Relaxed structures: In0.0625Ga0.9375P/Al0.375Ga0.625P on GaP(001)

Each layer is strained to the substrate's lattice, and an alloy is one quasirandom cell.

A superlattice of the two layers (Al9Ga37In2P48), relaxed in r2SCAN:
96
Lattice="7.6863 0 0 0 7.6863 0 0 0 32.841" pbc="T T T"
In 0 0.003 0.69
Ga 0 3.848 0.694
Ga 3.843 3.844 0.706
Ga 3.843 7.682 0.708
P 1.919 3.846 2.072
P 5.767 3.846 2.072
P 2.01 0 2.155
P 5.676 0 2.155
Ga 1.937 1.941 3.467
Ga 5.75 1.941 3.467
Ga 1.936 5.749 3.469
Ga 5.75 5.749 3.469
P 0 1.924 4.814
P 3.843 1.936 4.836
P 0 5.765 4.816
P 3.843 5.753 4.837
Ga 0 0.002 6.184
Ga 3.843 0.002 6.186
Ga 0 3.844 6.182
Ga 3.843 3.845 6.184
P 1.935 3.844 7.53
P 5.751 3.844 7.53
P 1.922 0.001 7.553
P 5.764 0.001 7.553
Ga 1.939 1.938 8.9
Ga 5.747 1.938 8.9
Ga 1.939 5.751 8.9
Ga 5.747 5.751 8.9
P 0 2.012 10.211
P 0 5.676 10.212
P 3.843 1.92 10.295
P 3.843 5.768 10.296
In 0 0.001 11.675
Ga 3.843 0.001 11.675
Ga 0 3.844 11.66
Ga 3.843 3.843 11.661
P 1.924 3.843 13.032
P 5.762 3.843 13.032
P 2.017 0.001 13.13
P 5.669 0.001 13.13
Ga 1.942 1.946 14.436
Ga 5.744 1.946 14.436
Ga 1.942 5.741 14.433
Ga 5.744 5.741 14.433
P 0 1.926 15.775
P 3.843 1.946 15.817
P 3.843 5.741 15.812
P 0 5.761 15.77
Ga 0 3.847 17.142
Al 0 7.683 17.135
Ga 3.843 7.683 17.146
Ga 3.843 3.847 17.187
P 1.919 0 18.507
P 5.767 0 18.507
P 1.911 3.842 18.522
P 5.775 3.842 18.522
Al 1.92 1.918 19.878
Al 5.766 1.918 19.878
Ga 1.92 5.765 19.875
Ga 5.766 5.765 19.875
P 0 1.919 21.241
P 3.843 1.922 21.239
P 0 5.767 21.242
P 3.843 5.766 21.239
Al 3.843 0.001 22.606
Al 0 3.843 22.601
Ga 3.843 3.846 22.605
Al 0 7.685 22.604
P 1.921 3.843 23.966
P 5.766 3.843 23.966
P 1.919 7.684 23.963
P 5.767 7.684 23.963
Ga 1.92 1.919 25.326
Ga 5.766 1.92 25.326
Ga 1.92 5.765 25.326
Ga 5.766 5.765 25.326
P 0 1.917 26.695
P 3.843 1.911 26.679
P 0 5.765 26.692
P 3.843 5.774 26.677
Ga 3.843 3.845 28.01
Ga 0 3.844 28.051
Al 0 7.682 28.063
Ga 3.843 7.683 28.054
P 1.947 3.838 29.386
P 5.74 3.838 29.386
P 1.926 7.683 29.428
P 5.761 7.683 29.428
Al 1.946 1.937 30.773
Al 5.74 1.937 30.773
Ga 1.945 5.74 30.766
Ga 5.741 5.74 30.766
P 0 2.023 32.072
P 0 5.671 32.074
P 3.843 1.921 32.177
P 3.843 5.761 32.172
